Relaxed surfaces of SnSb2Te4 (P63mc)

Miller indices refer to the conventional cell with roughly a = 4.3 Å, c = 28.5 Å. A slab's termination, or an adsorbate's site, needn't be the most stable one. Unless it was free, the lattice is the bulk crystal's, which may come from another functional.

A (0001) slab (4 Sb, 2 Sn and 8 Te atoms), relaxed in r2SCAN+rVV10 with the first 8 atoms held:
14
Lattice="4.325 0 0 -2.1625 3.7456 0 0 0 39.4827" pbc="T T F"
Sn 2.163 1.249 12.679
Te 0 2.497 14.564
Sb 0 0 16.55
Te 2.163 1.249 18.212
Te 0 2.497 21.271
Sb 2.163 1.249 22.938
Te 0 0 24.915
Sn 0 2.497 26.81
Te 2.163 1.249 7.165
Sb 0 2.497 8.812
Te 0 0 10.802
Te 2.163 1.249 28.685
Sb 0 0 30.675
Te 0 2.497 32.322

A (21-30) slab (32 Sb, 16 Sn and 64 Te atoms), relaxed in r2SCAN+rVV10 with the first 52 atoms held:
112
Lattice="11.443 0 0 0 28.2621 0 0 0 27.4932" pbc="T T F"
Te 1.635 1.529 11.387
Sn 1.635 7.068 11.387
Te 1.635 12.601 11.387
Sb 1.635 17.327 11.387
Te 1.635 23.084 11.387
Sb 4.087 3.196 11.859
Te 4.087 8.953 11.859
Te 4.087 15.66 11.859
Sn 4.087 21.199 11.859
Te 4.087 26.732 11.859
Te 6.539 5.173 12.331
Sb 6.539 10.939 12.331
Te 6.539 19.304 12.331
Sb 6.539 25.07 12.331
Te 8.991 1.529 12.803
Sn 8.991 7.068 12.803
Te 8.991 12.601 12.803
Sb 8.991 17.327 12.803
Te 8.991 23.084 12.803
Sb 0 3.196 13.275
Te 0 8.953 13.275
Te 0 15.66 13.275
Sn 0 21.199 13.275
Te 0 26.732 13.275
Te 2.452 5.173 13.747
Sb 2.452 10.939 13.747
Te 2.452 19.304 13.747
Sb 2.452 25.07 13.747
Te 4.904 1.529 14.219
Sn 4.904 7.068 14.219
Te 4.904 12.601 14.219
Sb 4.904 17.327 14.219
Te 4.904 23.084 14.219
Sb 7.356 3.196 14.69
Te 7.356 8.953 14.69
Te 7.356 15.66 14.69
Sn 7.356 21.199 14.69
Te 7.356 26.732 14.69
Te 9.808 5.173 15.162
Sb 9.808 10.939 15.162
Te 9.808 19.304 15.162
Sb 9.808 25.07 15.162
Te 0.817 1.529 15.634
Sn 0.817 7.068 15.634
Te 0.817 12.601 15.634
Sb 0.817 17.327 15.634
Te 0.817 23.084 15.634
Sb 3.269 3.196 16.106
Te 3.269 8.953 16.106
Te 3.269 15.66 16.106
Sn 3.269 21.199 16.106
Te 3.269 26.732 16.106
Te 2.371 1.404 7.295
Te 4.828 26.766 7.67
Sb 4.621 3.008 7.849
Te 7.467 5.044 8.069
Sb 7.083 25.148 8.29
Te 9.92 23.184 8.544
Te 9.778 1.369 8.632
Sn 9.81 6.903 8.694
Sb 0.678 2.881 9.017
Te 0.785 26.806 9.029
Te 0.883 8.816 9.137
Sn 0.862 21.203 9.212
Te 3.289 5.007 9.394
Sb 3.166 25.371 9.468
Te 3.3 19.406 9.706
Sn 5.856 6.659 9.835
Sb 3.445 10.972 9.848
Te 5.733 23.148 9.789
Te 5.724 1.499 10.031
Te 5.812 12.472 10.056
Sb 8.243 3.157 10.299
Sb 5.852 17.32 10.313
Sn 8.296 21.579 10.306
Te 8.291 8.748 10.4
Te 8.125 26.721 10.45
Te 8.199 15.756 10.586
Sb 10.681 25.06 10.707
Sb 10.782 10.538 10.926
Te 10.742 19.421 10.941
Te 10.671 5.168 10.951
Te 5.677 19.299 16.543
Te 5.605 5.29 16.552
Sb 5.565 24.669 16.567
Sb 5.666 10.929 16.786
Te 8.148 1.625 16.907
Te 8.222 12.59 17.043
Te 8.056 22.879 17.094
Sb 10.495 3.189 17.18
Sn 8.051 7.448 17.187
Sb 8.105 17.288 17.194
Te 10.536 26.603 17.438
Te 10.623 15.63 17.463
Sb 1.459 25.103 17.645
Te 10.614 9.017 17.704
Sn 10.491 20.79 17.658
Te 1.604 5.275 17.787
Sb 1.738 11.24 18.026
Te 1.615 19.138 18.099
Sn 4.042 7.072 18.281
Te 4.021 22.947 18.356
Te 4.119 12.675 18.464
Sb 4.226 17.012 18.476
Sn 6.538 21.034 18.799
Te 6.427 9.053 18.949
Te 6.569 15.501 18.861
Sb 9.264 11.017 19.204
Te 8.88 19.175 19.424
Sb 0.283 17.139 19.645
Te 0.076 12.635 19.823
Te 2.533 15.535 20.198

A (1 1 -2 16) slab (32 Sb, 16 Sn and 64 Te atoms), relaxed in r2SCAN+rVV10 with the first 42 atoms held:
112
Lattice="7.4912 0 0 0 44.6758 0 0 0 25.3132" pbc="T T F"
Sb 2.497 0.912 10.89
Sb 4.994 23.25 10.89
Te 6.243 20.521 10.966
Te 1.249 42.859 10.966
Te 3.746 3.837 11.052
Te 3.746 26.175 11.052
Sn 4.994 6.711 11.152
Te 6.243 9.579 11.244
Sn 2.497 29.049 11.152
Te 1.249 31.916 11.244
Te 1.249 15.236 11.333
Te 6.243 37.574 11.333
Sb 0 12.51 11.414
Sb 0 34.848 11.414
Te 2.497 18.846 12.335
Sb 1.249 21.575 12.258
Te 4.994 41.184 12.335
Sb 6.243 43.913 12.258
Te 0 2.163 12.42
Te 0 24.501 12.42
Sn 1.249 5.036 12.52
Sn 6.243 27.374 12.52
Te 2.497 7.904 12.612
Te 4.994 30.242 12.612
Te 4.994 13.561 12.701
Te 2.497 35.899 12.701
Sb 3.746 10.835 12.782
Sb 3.746 33.173 12.782
Sb 4.994 19.901 13.626
Sb 2.497 42.239 13.626
Te 6.243 17.171 13.703
Te 1.249 39.509 13.703
Te 3.746 0.488 13.788
Te 3.746 22.826 13.788
Sn 4.994 3.361 13.888
Sn 2.497 25.699 13.888
Te 6.243 6.229 13.98
Te 1.249 28.567 13.98
Te 1.249 11.886 14.069
Te 6.243 34.224 14.069
Sb 0 9.16 14.15
Sb 0 31.498 14.15
Te 2.666 14.938 7.192
Te 4.826 37.276 7.192
Sb 3.643 17.499 7.687
Sb 3.848 39.837 7.687
Te 1.249 1.439 8.376
Te 3.88 7.159 8.437
Te 6.242 23.777 8.376
Te 3.611 29.497 8.437
Sb 2.554 4.583 8.549
Te 6.256 12.983 8.478
Sb 4.937 26.921 8.549
Te 1.236 35.321 8.478
Sn 5.075 10.342 8.634
Sn 2.416 32.68 8.634
Te 1.252 18.543 8.698
Te 6.239 40.881 8.698
Sb 0.217 15.869 8.755
Sb 7.275 38.207 8.755
Te 0.048 5.456 9.516
Te 7.443 27.794 9.516
Sb 6.433 2.545 9.614
Sb 1.059 24.883 9.614
Te 2.537 11.236 9.733
Te 2.497 22.193 9.667
Te 4.954 33.574 9.733
Te 4.994 44.531 9.667
Sn 1.45 8.458 9.887
Sb 3.947 14.138 9.927
Sn 6.042 30.796 9.887
Sb 3.545 36.476 9.927
Te 5.037 16.852 10.124
Te 2.455 39.19 10.124
Te 2.576 15.49 14.866
Te 4.915 37.828 14.866
Sb 1.316 18.082 15.006
Sb 6.176 40.42 15.006
Te 2.484 4.544 15.17
Te 0.107 21.197 15.212
Te 5.008 26.882 15.17
Te 7.384 43.535 15.212
Sn 1.104 1.885 15.378
Te 5.01 10.28 15.407
Sn 6.388 24.223 15.378
Te 2.481 32.618 15.407
Sb 3.697 7.615 15.681
Sb 3.794 29.953 15.681
Sb 5.343 16.418 16.365
Sn 2.616 22.191 16.426
Sb 2.148 38.756 16.365
Sn 4.875 44.529 16.426
Te 6.118 2.926 16.516
Te 6.476 13.844 16.494
Te 3.81 19.443 16.52
Te 1.373 25.264 16.516
Te 1.015 36.181 16.494
Te 3.681 41.781 16.52
Sb 7.242 5.939 16.688
Sb 0.249 28.277 16.688
Te 1.192 8.603 16.797
Te 6.3 30.941 16.797
Te 2.635 12 17.376
Sb 1.59 14.471 17.405
Te 4.856 34.338 17.376
Sb 5.901 36.809 17.405
Te 0.033 17.755 17.827
Sn 6.3 20.332 17.753
Te 7.458 40.093 17.827
Sn 1.191 42.67 17.753
Te 5 6.976 18.078
Te 2.492 29.314 18.078

A (10-15) slab (16 Sb, 8 Sn and 32 Te atoms), relaxed in r2SCAN+rVV10 with the first 18 atoms held:
56
Lattice="4.325 0 0 2.1625 33.904 0 0 0 26.7063" pbc="T T F"
Te 2.163 2.243 11.234
Sb 4.325 9.119 11.297
Sb 4.325 33.12 12.224
Te 4.325 6.084 12.282
Sb 4.325 15.823 12.744
Te 2.163 27.111 12.735
Te 2.163 18.16 12.795
Sn 4.325 20.43 12.801
Te 2.163 22.691 12.802
Te 2.163 13.744 12.864
Sb 4.325 25.036 12.858
Sn 4.325 3.133 13.322
Te 2.163 9.814 13.256
Te 4.325 30.351 13.385
Te 4.325 0.174 14.356
Sb 2.163 7.05 14.419
Sb 2.163 31.051 15.346
Te 2.163 4.015 15.404
Te 2.163 0.367 7.148
Te 4.325 4.052 7.927
Sb 2.162 11.161 8.623
Sb 4.326 1.201 8.835
Te 2.163 8.457 9.115
Sn 2.163 4.799 9.77
Te 4.325 24.876 9.805
Te 4.326 29.368 9.776
Te 4.325 15.892 9.912
Sb 2.163 18.071 9.941
Te 4.325 20.285 9.892
Sn 2.163 22.844 9.867
Sb 2.163 27.489 9.88
Te 4.325 11.995 10.398
Te 2.164 32.314 10.405
Te 4.324 25.507 15.888
Te 4.325 11.92 16.03
Sb 2.162 13.975 16.046
Te 4.324 16.44 16.058
Sn 2.161 18.698 16.215
Te 4.324 21.074 16.154
Sb 2.161 23.486 16.173
Te 4.325 7.877 16.378
Sn 2.159 1.319 16.56
Te 2.161 28.396 17.473
Te 4.326 32.158 17.561
Sb 4.326 5.32 17.742
Te 4.325 1.823 18.663
Te 2.162 9.674 18.894
Sb 4.325 11.546 18.887
Sb 4.324 29.557 18.909
Te 2.163 14.219 19.044
Sn 4.325 16.279 18.987
Sb 4.324 21.186 18.989
Te 2.161 23.381 18.997
Te 2.161 18.923 19.099
Te 2.164 5.871 19.547
Sn 2.163 33.046 19.485
